Relaxed surfaces of ScHfSi (P4/nmm)

Miller indices refer to the conventional cell with roughly a = 4.0 Å, c = 7.2 Å. A slab's termination, or an adsorbate's site, needn't be the most stable one. Unless it was free, the lattice is the bulk crystal's, which may come from another functional.

A (001) slab (4 Hf, 4 Sc and 4 Si atoms), relaxed in r2SCAN:
12
Lattice="4.0438 0 0 0 4.0438 0 0 0 27.5081" pbc="T T F"
Sc 1.011 1.011 7.588
Si 3.033 3.033 8.049
Hf 3.033 1.011 10.062
Hf 1.011 3.033 10.062
Si 1.011 1.011 12.057
Sc 3.033 3.033 12.636
Sc 1.011 1.011 14.872
Si 3.033 3.033 15.451
Hf 3.033 1.011 17.446
Hf 1.011 3.033 17.446
Si 1.011 1.011 19.46
Sc 3.033 3.033 19.92
